Relaxed surfaces of AuGaZn2Te4 (I-42m)

Miller indices refer to the conventional cell with roughly a = 6.2 Å, c = 12.1 Å. A slab's termination, or an adsorbate's site, needn't be the most stable one. Unless it was free, the lattice is the bulk crystal's, which may come from another functional.

A (110) slab (3 Au, 3 Ga, 12 Te and 6 Zn atoms), relaxed in r2SCAN+rVV10 with the first 8 atoms held:
24
Lattice="7.467 0 0 -2.3847 7.0759 0 0 0 25.204" pbc="T T F"
Zn 3.733 0 11.54
Te 6.212 0.901 11.486
Zn -1.192 3.538 11.54
Te 1.286 4.439 11.594
Au 0 0 13.718
Te 2.557 0.912 13.718
Ga 2.541 3.538 13.718
Te 5.035 4.362 13.718
Te 1.298 4.431 6.559
Te 6.329 0.818 7.233
Zn -0.659 3.374 7.852
Zn 1.675 6.623 7.852
Au 2.003 3.924 9.067
Te 2.503 0.948 9.405
Te 4.983 4.401 9.405
Ga -2.312 7.024 9.376
Te 1.244 4.47 15.786
Te 6.162 0.937 15.927
Zn 3.671 0.041 15.957
Zn 6.216 3.584 15.957
Au 2.939 3.252 17.462
Ga -2.03 6.821 17.463
Te 2.577 0.738 18.237
Te 5.206 4.398 18.237

A (102) slab (5 Au, 5 Ga, 20 Te and 10 Zn atoms), relaxed in r2SCAN+rVV10:
40
Lattice="6.1603 0 0 0 17.2893 0 0 0 22.9984" pbc="T T F"
Te 1.343 6.417 6.628
Te 1.63 2.28 6.929
Te 1.646 14.839 7.002
Te 1.574 10.572 7.279
Au 0.59 17.221 7.54
Zn 0.289 4.293 7.745
Zn 0.385 12.802 7.945
Ga 0.496 8.346 8.089
Zn 2.981 2.138 9.132
Te 4.505 17.254 9.11
Au 2.252 6.542 9.159
Ga 2.976 15.122 9.208
Te 4.39 4.402 9.34
Zn 3.112 10.686 9.418
Te 4.474 12.917 9.423
Te 4.518 8.448 9.54
Te 1.345 2.131 11.323
Zn 5.98 17.241 11.25
Te 1.534 15.201 11.427
Ga 5.896 4.255 11.499
Au 0.133 12.899 11.499
Te 1.534 10.598 11.571
Te 1.345 6.378 11.675
Zn 5.98 8.558 11.748
Te 4.518 0.061 13.458
Te 4.474 12.882 13.576
Zn 3.112 15.112 13.581
Te 4.39 4.107 13.658
Au 2.252 1.968 13.84
Ga 2.976 10.677 13.79
Zn 2.981 6.372 13.866
Te 4.505 8.545 13.888
Ga 0.496 0.164 14.909
Zn 0.385 12.997 15.053
Zn 0.289 4.217 15.253
Au 0.59 8.578 15.458
Te 1.574 15.227 15.719
Te 1.646 10.96 15.997
Te 1.63 6.23 16.069
Te 1.343 2.092 16.37

A (101) slab (6 Au, 6 Ga, 24 Te and 12 Zn atoms), relaxed in r2SCAN+rVV10:
48
Lattice="6.1603 0 0 0 13.6042 0 0 0 30.7375" pbc="T T F"
Te 1.802 11.393 7.706
Te 4.615 4.957 7.816
Au 0.041 13.168 8.203
Te 1.669 7.435 9.097
Zn 0.429 9.688 9.134
Te 4.309 0.866 9.325
Zn 3.467 3.503 9.478
Ga 6.066 5.642 9.785
Ga 3.002 12.25 9.88
Te 1.128 3.352 10.463
Te 4.51 10.176 10.569
Zn 3.024 8.052 11.24
Zn 6.013 1.166 11.331
Te 4.694 6.178 11.981
Te 1.525 12.872 11.965
Au 3.088 4.01 12.15
Au 6.14 10.739 12.66
Te 4.571 1.973 13.368
Te 1.578 8.682 13.356
Zn 3.036 13.541 14.021
Zn 0.012 6.692 14.115
Te 1.586 4.629 14.58
Te 4.525 11.481 14.726
Ga 0.013 2.658 15.351
Ga 3.093 9.38 15.387
Te 1.445 0.557 16.012
Te 4.667 7.408 16.157
Zn 3.092 5.345 16.622
Zn 6.116 12.101 16.716
Te 4.658 3.355 17.381
Te 1.491 10.065 17.37
Au 3.06 1.299 18.077
Au 0.008 8.027 18.587
Te 1.614 5.86 18.757
Te 4.605 12.77 18.773
Zn 2.933 10.872 19.406
Zn 6.104 3.986 19.498
Te 1.43 1.861 20.169
Te 4.208 8.685 20.274
Ga 6.082 13.392 20.858
Ga 2.986 6.395 20.952
Zn 0.387 8.535 21.26
Te 1.229 11.172 21.412
Zn 3.509 2.349 21.603
Te 4.75 4.603 21.64
Au 3.121 12.474 22.535
Te 1.534 7.08 22.921
Te 4.882 0.645 23.031

A (001) slab (3 Au, 3 Ga, 12 Te and 6 Zn atoms), relaxed in r2SCAN+rVV10:
24
Lattice="6.1603 0 0 0 6.1603 0 0 0 32.4542" pbc="T T F"
Te 1.846 1.462 8.517
Te 4.314 4.698 8.517
Zn 0 3.08 8.593
Au 0 0 9.931
Ga 3.08 3.08 10.216
Te 4.635 1.556 11.691
Te 1.525 4.604 11.691
Zn 3.08 0 13.166
Zn 0 3.08 13.209
Te 1.511 1.5 14.68
Te 4.649 4.66 14.68
Ga 0 0 16.227
Au 3.08 3.08 16.227
Te 4.649 1.5 17.775
Te 1.511 4.66 17.775
Zn 0 3.08 19.246
Zn 3.08 0 19.288
Te 1.525 1.556 20.763
Te 4.635 4.604 20.763
Ga 3.08 3.08 22.238
Au 0 0 22.523
Te 4.314 1.462 23.937
Zn 0 3.08 23.861
Te 1.846 4.698 23.937
